Relaxed structures from a DFT study of Ge on P's site at the perfect screw dislocation in GaP (F-43m)

They can include metastable forms and reference structures, such as a clean host or a free molecule. Learned potentials proposed many of the starting structures, and made any amorphous part.

The defect in the dipole's cell (Ga288GeP287, charge -1), relaxed in r2SCAN:
576
Lattice="20.4179 -18.8984 1.9269 19.8643 18.8984 -1.9277 0 0 15.4207" pbc="T T T"
Ga 28.944 9.838 -0.936
P 13.312 8.982 -0.713
P 26.704 9.098 -0.727
Ga 13.307 6.626 -0.644
Ga 15.539 9.778 -0.565
Ga 24.45 13.035 -0.573
P 17.797 5.886 -0.481
P 24.483 5.942 -0.541
Ga 20.019 6.695 -0.466
P 20.009 9.056 -0.507
Ga 22.233 9.864 -0.546
P 15.541 12.13 -0.529
P 22.224 12.227 -0.487
Ga 17.753 12.958 -0.451
Ga 17.826 3.529 -0.34
P 17.732 15.316 -0.315
Ga 19.941 16.136 -0.283
Ga 39.173 0.383 0.039
P 19.892 18.491 -0.018
Ga 5.566 0.461 0.098
Ga 28.843 0.51 0.209
P 24.7 -3.514 0.375
Ga 13.575 -2.842 0.369
P 5.476 2.808 0.371
Ga 34.586 3.467 0.41
Ga 26.927 -2.698 0.458
P 32.354 2.65 0.585
Ga 7.7 3.559 0.609
Ga 11.348 -6.052 0.744
P 11.393 -3.733 0.662
P 7.701 5.929 0.711
P 29.223 -6.672 0.809
Ga 30.08 6.684 0.869
P 9.94 9.041 0.949
P 30.081 9.05 0.945
Ga 9.933 6.676 1.028
P 9.088 -6.699 1.073
Ga 31.444 -5.893 1.147
P 31.42 -3.5 1.236
Ga 27.834 3.668 1.243
P 27.826 6.002 1.169
Ga 12.181 9.79 1.165
Ga 25.59 9.883 1.24
P 12.238 2.68 1.295
P 14.44 5.856 1.327
P 25.591 12.25 1.309
Ga 16.667 6.652 1.426
Ga 23.366 6.726 1.395
P 16.661 9.01 1.378
P 23.36 9.088 1.366
Ga 18.883 9.823 1.422
Ga 14.408 12.937 1.372
P 4.555 -3.499 1.52
Ga 33.669 -2.794 1.507
Ga 6.766 -2.661 1.452
P 10.303 -0.551 1.502
P 25.626 2.797 1.521
Ga 14.454 3.495 1.471
P 21.142 5.917 1.47
P 18.873 12.183 1.471
Ga 21.092 12.994 1.465
P 18.949 2.739 1.622
Ga 21.164 3.556 1.607
P 21.061 15.351 1.617
P 33.513 -0.445 1.844
Ga 12.441 0.355 1.846
Ga 25.582 0.425 1.831
P 16.821 -0.435 1.95
P 23.4 -0.38 1.913
Ga 2.21 0.422 1.932
Ga 19.027 0.386 1.899
Ga 35.764 0.351 1.922
P 6.689 -0.322 2.005
P 19.231 -16.154 2.205
Ga 21.44 -15.336 2.22
P 21.333 -3.547 2.202
Ga 16.884 -2.792 2.19
Ga 23.548 -2.727 2.24
P 14.671 -3.604 2.316
P 35.727 2.703 2.294
Ga 4.362 3.588 2.312
P 21.418 -12.974 2.353
Ga 16.934 -12.249 2.397
Ga 23.638 -12.17 2.425
P 16.93 -9.884 2.448
Ga 19.154 -9.077 2.399
P 19.144 -6.715 2.351
Ga 14.681 -5.964 2.445
Ga 21.366 -5.905 2.354
P 14.708 -13.056 2.493
P 23.637 -9.806 2.453
P 25.866 -6.637 2.509
P 28.129 -3.48 2.52
Ga 10.196 -2.799 2.499
Ga 25.862 -8.998 2.581
P 8.826 2.888 2.622
Ga 31.222 3.5 2.624
Ga 12.456 -9.109 2.655
P 12.459 -6.752 2.669
Ga 28.108 -5.854 2.681
P 31.218 5.872 2.731
Ga 28.89 0.559 2.829
Ga 8.746 0.567 2.895
Ga 28.949 9.855 2.921
P 11.079 5.873 3.022
P 32.602 -6.753 3.074
Ga 7.963 -5.861 3.06
P 28.967 2.881 3.124
Ga 11.078 3.502 3.12
Ga 26.711 6.737 3.145
P 13.3 9.019 3.143
P 26.711 9.1 3.141
P 7.987 -3.484 3.22
Ga 30.345 -2.793 3.237
Ga 13.309 6.653 3.213
P 24.485 5.948 3.317
P 20.008 9.048 3.347
Ga 15.532 9.799 3.284
Ga 22.232 9.857 3.309
P 15.523 12.16 3.316
Ga 24.449 13.025 3.276
P 34.813 -3.603 3.421
Ga 24.505 3.587 3.437
P 17.792 5.872 3.375
Ga 20.014 6.687 3.388
P 22.226 12.217 3.366
Ga 17.745 12.966 3.403
Ga 3.408 -2.724 3.506
P 15.589 2.701 3.456
Ga 17.813 3.512 3.516
P 17.716 15.325 3.546
Ga 37.026 -2.79 3.552
P 22.288 2.776 3.552
Ga 19.93 16.142 3.575
P 26.828 -0.323 3.739
P 3.275 -0.378 3.84
P 20.146 -0.407 3.848
P 36.966 -0.433 3.794
Ga 15.629 0.355 3.818
Ga 22.337 0.421 3.821
Ga 39.17 0.384 3.847
P 19.848 18.497 3.84
P 13.382 -0.459 3.919
Ga 32.591 0.348 3.904
Ga 5.452 0.429 3.921
P 22.568 -16.121 4.125
P 18.007 -3.581 4.13
Ga 20.219 -2.762 4.103
Ga 18.084 -15.385 4.16
P 24.695 -3.498 4.226
Ga 13.523 -2.809 4.223
P 30.444 -0.549 4.238
P 5.489 2.8 4.229
P 18.064 -13.019 4.304
Ga 20.287 -12.208 4.288
P 20.281 -9.844 4.328
P 22.499 -6.673 4.306
Ga 18.028 -5.941 4.273
Ga 26.911 -2.662 4.292
Ga 34.592 3.489 4.283
P 24.76 -12.951 4.358
Ga 15.812 -9.109 4.392
Ga 22.507 -9.036 4.364
P 15.809 -6.748 4.358
Ga 24.726 -5.862 4.393
Ga 13.589 -12.269 4.464
Ga 26.984 -12.163 4.528
P 13.589 -9.909 4.534
P 26.985 -9.806 4.532
P 11.278 -3.508 4.498
P 32.374 2.679 4.457
Ga 7.69 3.675 4.505
Ga 11.298 -5.904 4.592
P 7.684 6.005 4.581
P 29.231 -6.696 4.669
Ga 30.074 6.673 4.717
Ga 29.222 -9.055 4.752
P 30.077 9.041 4.794
P 9.942 9.05 4.808
P 9.079 -6.673 4.935
Ga 9.938 6.688 4.883
Ga 31.494 -6.047 4.999
P 27.841 5.926 5.034
P 31.536 -3.73 5.078
Ga 27.846 3.551 5.135
Ga 12.179 9.795 5.054
Ga 25.579 9.889 5.094
P 12.226 2.632 5.18
P 14.433 5.839 5.178
P 16.658 9.009 5.221
P 23.355 9.084 5.223
P 25.575 12.247 5.168
Ga 14.407 12.931 5.245
Ga 6.787 -2.698 5.279
Ga 14.447 3.47 5.333
P 21.138 5.918 5.325
Ga 16.661 6.647 5.277
Ga 23.361 6.722 5.251
Ga 18.882 9.823 5.273
P 18.875 12.184 5.318
Ga 21.098 12.997 5.315
P 4.564 -3.514 5.367
Ga 33.723 -2.843 5.372
P 25.617 2.805 5.376
Ga 8.721 0.524 5.513
P 18.947 2.739 5.474
Ga 21.162 3.559 5.457
P 21.072 15.357 5.462
Ga 25.708 0.456 5.647
P 33.784 -0.489 5.699
P 16.816 -0.442 5.745
Ga 19.012 0.384 5.723
P 6.586 -0.372 5.792
P 23.486 -0.365 5.762
Ga 2.191 0.42 5.813
Ga 35.934 0.358 5.789
Ga 12.352 0.319 5.915
Ga 16.875 -2.796 6.03
P 19.225 -16.159 6.054
Ga 21.437 -15.344 6.069
P 14.664 -3.612 6.139
P 21.346 -3.539 6.064
Ga 23.562 -2.715 6.102
P 35.753 2.701 6.146
P 21.416 -12.983 6.206
P 19.15 -6.711 6.21
Ga 21.373 -5.9 6.212
Ga 4.356 3.585 6.151
Ga 16.938 -12.244 6.255
Ga 23.637 -12.175 6.279
P 16.933 -9.88 6.308
P 23.631 -9.814 6.306
Ga 19.157 -9.074 6.257
Ga 14.678 -5.972 6.285
P 28.089 -3.512 6.347
P 14.714 -13.043 6.359
Ga 25.86 -9.021 6.431
P 25.854 -6.659 6.358
P 8.822 2.763 6.412
Ga 12.451 -9.114 6.477
P 12.45 -6.753 6.465
Ga 28.087 -5.874 6.527
P 30.428 -0.568 6.543
Ga 31.186 3.498 6.51
Ga 10.195 -2.893 6.568
P 31.203 5.872 6.587
Ga 28.942 9.842 6.772
Ga 7.943 -5.872 6.928
Ga 30.342 -2.892 6.888
P 10.292 -0.569 6.909
Ga 11.04 3.501 6.95
P 11.066 5.866 6.872
P 32.595 -6.748 6.992
P 28.962 2.762 7.045
Ga 26.703 6.744 6.971
P 13.311 8.982 6.995
P 26.704 9.099 6.983
P 7.948 -3.51 7.107
Ga 13.307 6.626 7.065
Ga 15.537 9.782 7.136
Ga 24.45 13.035 7.138
P 17.797 5.887 7.229
P 24.482 5.942 7.169
Ga 20.019 6.696 7.245
P 20.008 9.057 7.204
Ga 22.233 9.865 7.165
P 15.536 12.136 7.167
P 22.224 12.227 7.224
P 34.807 -3.612 7.317
P 15.614 2.709 7.317
Ga 24.499 3.581 7.306
Ga 17.752 12.957 7.256
Ga 37.018 -2.794 7.428
Ga 3.422 -2.717 7.352
P 22.28 2.775 7.403
Ga 17.825 3.529 7.37
P 17.732 15.314 7.4
Ga 19.943 16.135 7.424
Ga 32.497 0.308 7.532
Ga 22.328 0.418 7.642
P 3.358 -0.367 7.69
P 20.119 -0.404 7.689
P 26.719 -0.374 7.662
P 36.959 -0.442 7.717
Ga 15.79 0.366 7.669
Ga 39.154 0.381 7.735
P 19.892 18.489 7.671
P 13.64 -0.485 7.756
Ga 5.57 0.46 7.806
P 22.558 -16.121 7.983
Ga 18.098 -15.376 8.018
P 17.991 -3.576 7.982
Ga 20.205 -2.759 7.952
Ga 28.86 0.52 7.952
Ga 20.291 -12.208 8.142
Ga 18.019 -5.937 8.127
P 24.702 -3.515 8.085
Ga 13.575 -2.841 8.079
P 5.476 2.807 8.081
Ga 34.582 3.462 8.13
P 18.071 -13.016 8.159
P 24.76 -12.952 8.216
P 20.283 -9.847 8.183
Ga 15.802 -9.106 8.248
Ga 22.507 -9.04 8.22
P 15.795 -6.741 8.213
P 22.499 -6.679 8.162
Ga 24.725 -5.873 8.248
Ga 26.93 -2.7 8.176
Ga 13.575 -12.257 8.324
P 32.361 2.628 8.284
Ga 7.7 3.557 8.319
Ga 26.979 -12.146 8.412
P 13.57 -9.885 8.389
P 26.984 -9.791 8.4
P 11.393 -3.733 8.373
P 7.7 5.926 8.421
P 29.222 -6.675 8.522
Ga 11.348 -6.052 8.454
Ga 29.227 -9.043 8.611
Ga 30.075 6.693 8.574
Ga 9.932 6.672 8.738
P 9.937 9.036 8.66
P 30.078 9.056 8.652
P 9.087 -6.696 8.783
Ga 31.442 -5.899 8.867
P 27.824 6.003 8.877
Ga 12.178 9.785 8.875
P 31.418 -3.509 8.959
P 12.238 2.68 9.006
Ga 27.832 3.67 8.953
P 14.439 5.857 9.037
Ga 25.589 9.884 8.95
P 25.59 12.251 9.02
Ga 16.665 6.656 9.134
Ga 23.366 6.726 9.105
P 16.658 9.015 9.084
P 23.359 9.089 9.077
Ga 18.88 9.825 9.132
Ga 14.41 12.929 9.076
P 4.555 -3.499 9.23
Ga 33.668 -2.805 9.239
Ga 6.766 -2.662 9.162
P 10.303 -0.551 9.213
P 25.625 2.796 9.229
Ga 14.454 3.496 9.181
P 21.142 5.918 9.18
P 18.869 12.184 9.18
Ga 21.089 12.995 9.175
P 18.948 2.74 9.333
Ga 21.164 3.557 9.316
P 21.059 15.353 9.327
P 33.507 -0.458 9.518
Ga 25.582 0.423 9.534
P 23.4 -0.382 9.618
Ga 2.21 0.42 9.63
Ga 12.441 0.356 9.556
Ga 19.026 0.387 9.608
P 16.821 -0.434 9.66
P 6.689 -0.323 9.716
Ga 35.76 0.348 9.653
P 19.221 -16.16 9.917
Ga 21.435 -15.341 9.93
P 21.333 -3.549 9.911
Ga 16.884 -2.791 9.9
Ga 23.548 -2.729 9.949
P 14.671 -3.604 10.026
P 35.72 2.7 10.013
Ga 4.36 3.585 10.02
P 21.412 -12.98 10.063
Ga 16.931 -12.255 10.109
Ga 23.634 -12.174 10.135
Ga 19.152 -9.081 10.109
P 19.144 -6.718 10.06
Ga 21.365 -5.907 10.064
P 14.705 -13.062 10.204
P 16.928 -9.889 10.158
P 23.633 -9.811 10.162
P 25.862 -6.641 10.219
Ga 14.681 -5.964 10.155
P 28.127 -3.484 10.232
Ga 10.196 -2.799 10.21
Ga 25.858 -9.002 10.291
P 8.825 2.887 10.333
Ga 31.215 3.512 10.341
Ga 12.456 -9.109 10.365
P 12.459 -6.752 10.379
Ga 28.102 -5.858 10.393
P 31.212 5.883 10.431
Ga 8.745 0.566 10.606
Ga 28.876 0.558 10.567
Ga 28.948 9.856 10.631
P 11.079 5.872 10.733
P 32.6 -6.761 10.787
Ga 7.962 -5.86 10.771
P 28.962 2.883 10.835
Ga 11.078 3.501 10.831
P 7.987 -3.483 10.931
Ga 13.308 6.653 10.924
Ga 26.711 6.738 10.855
P 13.299 9.017 10.855
P 26.711 9.1 10.851
Ga 30.342 -2.792 10.964
P 24.484 5.948 11.026
Ga 15.531 9.8 10.995
Ga 22.23 9.858 11.02
P 15.521 12.157 11.028
Ga 24.447 13.027 10.987
P 34.813 -3.627 11.137
Ga 24.504 3.586 11.146
P 17.79 5.875 11.084
Ga 20.013 6.689 11.098
P 20.006 9.05 11.058
P 22.223 12.219 11.076
Ga 17.741 12.968 11.115
Ga 3.405 -2.724 11.216
P 15.589 2.702 11.166
Ga 17.812 3.515 11.226
Ga 37.019 -2.786 11.266
P 22.287 2.776 11.261
P 17.714 15.327 11.258
Ga 19.926 16.145 11.287
P 26.81 -0.326 11.449
P 3.27 -0.377 11.545
P 36.998 -0.431 11.498
Ga 15.629 0.356 11.529
Ga 22.337 0.42 11.527
Ga 39.186 0.383 11.542
P 19.852 18.5 11.55
P 13.382 -0.458 11.63
P 20.145 -0.407 11.556
Ga 5.448 0.428 11.629
Ga 32.583 0.356 11.598
P 22.566 -16.124 11.833
P 18.007 -3.582 11.84
Ga 20.219 -2.762 11.812
Ga 18.079 -15.389 11.877
P 24.692 -3.501 11.936
Ga 13.524 -2.808 11.933
P 30.432 -0.547 11.942
P 5.487 2.799 11.938
P 18.061 -13.023 12.016
Ga 20.284 -12.211 11.999
P 20.279 -9.847 12.038
P 22.497 -6.675 12.016
Ga 18.028 -5.941 11.982
Ga 26.908 -2.665 12.003
Ga 34.583 3.48 12.011
P 24.757 -12.955 12.068
Ga 15.811 -9.11 12.102
Ga 22.504 -9.038 12.074
P 15.809 -6.749 12.067
Ga 24.724 -5.864 12.103
Ga 13.587 -12.271 12.178
Ga 26.98 -12.169 12.238
P 13.589 -9.91 12.243
P 26.978 -9.814 12.241
P 11.278 -3.508 12.209
P 32.357 2.695 12.161
Ga 7.689 3.674 12.215
Ga 11.298 -5.904 12.303
P 7.683 6.004 12.291
P 29.217 -6.713 12.378
Ga 30.074 6.673 12.428
Ga 29.213 -9.066 12.462
P 9.94 9.047 12.518
P 30.077 9.041 12.503
P 9.079 -6.673 12.645
Ga 9.936 6.686 12.594
Ga 31.476 -6.063 12.709
P 27.84 5.927 12.744
P 31.525 -3.761 12.785
Ga 27.843 3.553 12.848
Ga 12.178 9.793 12.766
Ga 25.579 9.888 12.804
P 12.225 2.632 12.891
P 14.433 5.839 12.889
P 16.657 9.011 12.935
P 23.355 9.084 12.933
P 25.574 12.247 12.878
Ga 6.785 -2.698 12.991
Ga 14.446 3.471 13.044
P 21.138 5.918 13.034
Ga 16.661 6.649 12.988
Ga 23.361 6.722 12.961
Ga 18.881 9.824 12.985
P 18.873 12.185 13.03
Ga 14.414 12.92 12.969
Ga 21.095 12.999 13.027
P 4.562 -3.513 13.078
Ga 33.706 -2.856 13.081
P 25.614 2.806 13.086
Ga 8.717 0.524 13.224
P 18.947 2.74 13.184
Ga 21.163 3.559 13.167
P 21.07 15.36 13.174
Ge 33.816 -0.486 13.41
Ga 19.013 0.384 13.433
Ga 25.696 0.458 13.356
P 6.58 -0.371 13.503
P 16.817 -0.442 13.455
P 23.479 -0.366 13.471
Ga 2.191 0.421 13.523
Ga 35.98 0.376 13.504
Ga 12.352 0.319 13.625
Ga 16.876 -2.796 13.74
P 19.228 -16.159 13.766
Ga 21.437 -15.343 13.779
P 14.665 -3.612 13.849
P 21.344 -3.54 13.774
Ga 23.561 -2.716 13.811
P 21.417 -12.981 13.916
P 19.149 -6.71 13.92
Ga 21.372 -5.9 13.923
P 35.78 2.722 13.862
Ga 4.357 3.587 13.861
Ga 16.936 -12.243 13.968
Ga 23.637 -12.175 13.989
P 16.933 -9.878 14.018
P 23.63 -9.815 14.017
Ga 19.157 -9.073 13.967
Ga 14.678 -5.972 13.995
P 14.713 -13.046 14.071
Ga 25.858 -9.023 14.141
P 25.85 -6.662 14.068
P 28.085 -3.515 14.054
P 8.821 2.763 14.123
Ga 12.452 -9.115 14.187
P 12.451 -6.753 14.174
Ga 28.082 -5.875 14.234
P 30.419 -0.562 14.246
Ga 31.184 3.499 14.214
Ga 10.195 -2.894 14.278
P 31.202 5.873 14.299
Ga 7.943 -5.873 14.639
Ga 30.34 -2.88 14.579
P 10.29 -0.569 14.619
P 11.066 5.866 14.584
P 32.597 -6.751 14.7
Ga 11.039 3.501 14.66
Ga 26.704 6.743 14.683
P 7.947 -3.511 14.817
P 28.958 2.763 14.755
P 34.809 -3.638 15.028
P 15.614 2.708 15.027
Ga 24.499 3.581 15.018
Ga 37.006 -2.788 15.136
Ga 3.419 -2.715 15.065
P 22.28 2.775 15.115
Ga 32.526 0.357 15.248
P 3.352 -0.365 15.405
P 20.119 -0.403 15.4
P 26.698 -0.373 15.373
P 36.994 -0.434 15.435
Ga 15.79 0.366 15.379
Ga 22.328 0.418 15.356
P 13.639 -0.485 15.466
P 22.56 -16.12 15.693
Ga 18.107 -15.354 15.731
P 17.991 -3.575 15.693
Ga 20.206 -2.758 15.663
Ga 18.019 -5.936 15.837
P 18.082 -12.998 15.87
P 24.761 -12.95 15.926
Ga 20.298 -12.197 15.852
P 20.287 -9.838 15.893
Ga 22.51 -9.035 15.931
P 15.796 -6.74 15.924
P 22.5 -6.676 15.873
Ga 13.575 -12.256 16.033
Ga 15.802 -9.104 15.959
Ga 24.726 -5.872 15.958
Ga 26.98 -12.144 16.122
P 13.57 -9.885 16.099
P 26.986 -9.789 16.11
Ga 29.228 -9.04 16.32
